Relaxed structures from a DFT study of MoO adsorbed on Si-terminated tetragonal MoSi2(112) precovered with 12.1 O per nm²

They can include metastable forms and reference structures, such as a clean host or a free molecule. Learned potentials proposed many of the starting structures, and made any amorphous part.

A slab (Mo25O16Si60), relaxed in rev-vdW-DF2 with the first 48 atoms held:
101
Lattice="12.8556 0 0 -3.222 9.6417 0 0 0 25" pbc="T T F"
Si 3.178 3.18 6
Si 9.606 3.18 6
Si -0.039 6.394 6
Si 6.389 6.394 6
Si 3.172 9.608 6
Si 9.6 9.608 6
Si 5.609 2.397 6.673
Si 12.036 2.397 6.673
Si 2.392 5.611 6.673
Si 8.82 5.611 6.673
Si -0.825 8.825 6.673
Si 5.603 8.825 6.673
Mo 1.581 1.583 7.321
Mo 8.009 1.583 7.321
Mo 4.793 4.797 7.321
Mo 11.22 4.797 7.321
Mo 1.576 8.011 7.321
Mo 8.004 8.011 7.321
Si 3.982 0.769 7.968
Si 10.41 0.769 7.968
Si 0.765 3.983 7.968
Si 7.193 3.983 7.968
Si 3.977 7.197 7.968
Si 10.404 7.197 7.968
Si 3.196 3.199 8.641
Si 9.624 3.199 8.641
Si -0.02 6.413 8.641
Si 6.407 6.413 8.641
Si 3.191 9.627 8.641
Si 9.619 9.627 8.641
Mo 5.597 2.385 9.289
Mo 12.024 2.385 9.289
Mo 2.38 5.599 9.289
Mo 8.808 5.599 9.289
Mo -0.836 8.813 9.289
Mo 5.591 8.813 9.289
Si 1.57 1.571 9.937
Si 7.997 1.571 9.937
Si 4.781 4.785 9.937
Si 11.209 4.785 9.937
Si 1.564 7.999 9.937
Si 7.992 7.999 9.937
Si 4 0.787 10.609
Si 10.428 0.787 10.609
Si 0.784 4.001 10.609
Si 7.212 4.001 10.609
Si 3.995 7.215 10.609
Si 10.423 7.215 10.609
Mo 3.17 3.186 11.227
Mo -0.033 6.413 11.201
Mo 6.382 6.432 11.198
Mo 3.193 9.614 11.226
Mo 9.628 9.611 11.229
Mo 9.653 3.185 11.296
Si 12.053 2.361 11.911
Si 5.564 2.377 12.033
Si 2.373 5.564 11.961
Si 8.789 5.674 11.963
Si -0.735 8.801 11.955
Si 5.574 8.77 12.026
Si 4.843 4.891 12.511
Si 8.029 8.024 12.489
Si 7.985 1.633 12.594
Si -1.543 4.9 12.563
Si 1.615 8.154 12.603
Si 1.647 1.61 12.655
Mo 7.196 4.09 13.086
Mo 10.443 7.21 13.13
Mo 10.457 0.727 13.206
Mo 0.788 3.983 13.179
Mo 3.882 7.225 13.224
Mo 3.974 0.818 13.319
Si 9.537 3.082 13.735
Si 12.782 0.099 13.759
Si -0.581 2.407 14.507
Si 2.204 5.791 14.531
Si 5.516 8.571 14.593
O 4.336 2.747 14.693
O 8.865 4.228 14.714
O -2.66 8.57 14.719
O 10.629 2.392 14.836
Si 2.781 3.358 14.845
O 0.525 5.534 14.78
O 3.913 8.919 14.844
Si 5.955 3.171 15.026
Si 6.588 5.65 15.045
Si 9.419 5.841 15.005
Si -0.914 6.471 15.027
O 5.486 6.946 14.98
Si 5.827 0.324 15.113
O 6.682 9.496 15.101
Mo 1.52 1.4 15.209
O 6.484 1.742 15.677
O 2.948 4.805 15.671
O 7.98 6.344 15.671
Si 0.27 9.208 15.733
O -0.206 7.657 15.902
O 10.778 5.698 15.985
O 5.986 4.472 16.079
O 1.793 9.277 16.386
O 2.415 0.494 16.606

A slab (Mo24O15Si60), relaxed in rev-vdW-DF2 with the first 48 atoms held:
99
Lattice="12.8556 0 0 -3.222 9.6417 0 0 0 25" pbc="T T F"
Si 3.178 3.18 6
Si 9.606 3.18 6
Si -0.039 6.394 6
Si 6.389 6.394 6
Si 3.172 9.608 6
Si 9.6 9.608 6
Si 5.609 2.397 6.673
Si 12.036 2.397 6.673
Si 2.392 5.611 6.673
Si 8.82 5.611 6.673
Si -0.825 8.825 6.673
Si 5.603 8.825 6.673
Mo 1.581 1.583 7.321
Mo 8.009 1.583 7.321
Mo 4.793 4.797 7.321
Mo 11.22 4.797 7.321
Mo 1.576 8.011 7.321
Mo 8.004 8.011 7.321
Si 3.982 0.769 7.968
Si 10.41 0.769 7.968
Si 0.765 3.983 7.968
Si 7.193 3.983 7.968
Si 3.977 7.197 7.968
Si 10.404 7.197 7.968
Si 3.196 3.199 8.641
Si 9.624 3.199 8.641
Si -0.02 6.413 8.641
Si 6.407 6.413 8.641
Si 3.191 9.627 8.641
Si 9.619 9.627 8.641
Mo 5.597 2.385 9.289
Mo 12.024 2.385 9.289
Mo 2.38 5.599 9.289
Mo 8.808 5.599 9.289
Mo -0.836 8.813 9.289
Mo 5.591 8.813 9.289
Si 1.57 1.571 9.937
Si 7.997 1.571 9.937
Si 4.781 4.785 9.937
Si 11.209 4.785 9.937
Si 1.564 7.999 9.937
Si 7.992 7.999 9.937
Si 4 0.787 10.609
Si 10.428 0.787 10.609
Si 0.784 4.001 10.609
Si 7.212 4.001 10.609
Si 3.995 7.215 10.609
Si 10.423 7.215 10.609
Mo -0.036 6.412 11.195
Mo 6.375 6.421 11.204
Mo 3.2 9.607 11.216
Mo 3.174 3.202 11.319
Mo 9.649 3.183 11.295
Mo 9.629 9.614 11.275
Si 12.053 2.368 11.898
Si 2.35 5.618 11.937
Si 5.615 2.361 12.031
Si 8.764 5.654 11.972
Si -0.749 8.781 11.972
Si 5.587 8.773 12.018
Si 4.841 4.881 12.54
Si 8.023 8.011 12.487
Si 1.627 8.116 12.535
Si 8.028 1.598 12.591
Si -1.576 4.91 12.556
Si 1.69 1.608 12.685
Mo 7.181 4.042 13.107
Mo 10.403 7.197 13.13
Mo 10.47 0.721 13.221
Mo 4.064 0.78 13.23
Mo 0.748 4.01 13.152
Mo 3.884 7.254 13.208
Si 9.591 3.093 13.74
Si 0.008 0.142 13.83
Si 2.913 3.476 14.217
Si -0.477 2.365 14.48
Si 2.158 5.885 14.489
Si 5.577 8.558 14.57
O 8.858 4.19 14.73
O -2.648 8.58 14.738
O 10.699 2.387 14.807
O 4.19 2.539 14.781
O 0.509 5.569 14.804
O 3.985 8.946 14.855
Si 5.834 3.127 15.025
Si 6.545 5.607 15.049
Si 9.368 5.824 15.013
Si -0.978 6.457 15.017
O 5.488 6.938 14.963
Si 5.911 0.356 15.054
O 6.753 9.464 15.103
Si 0.409 9.02 15.244
O 3.028 4.738 15.338
O 6.458 1.758 15.732
O 7.929 6.277 15.713
O -0.305 7.711 15.882
O 10.736 5.701 15.997
O 5.87 4.445 16.056
O 1.736 9.238 16.213
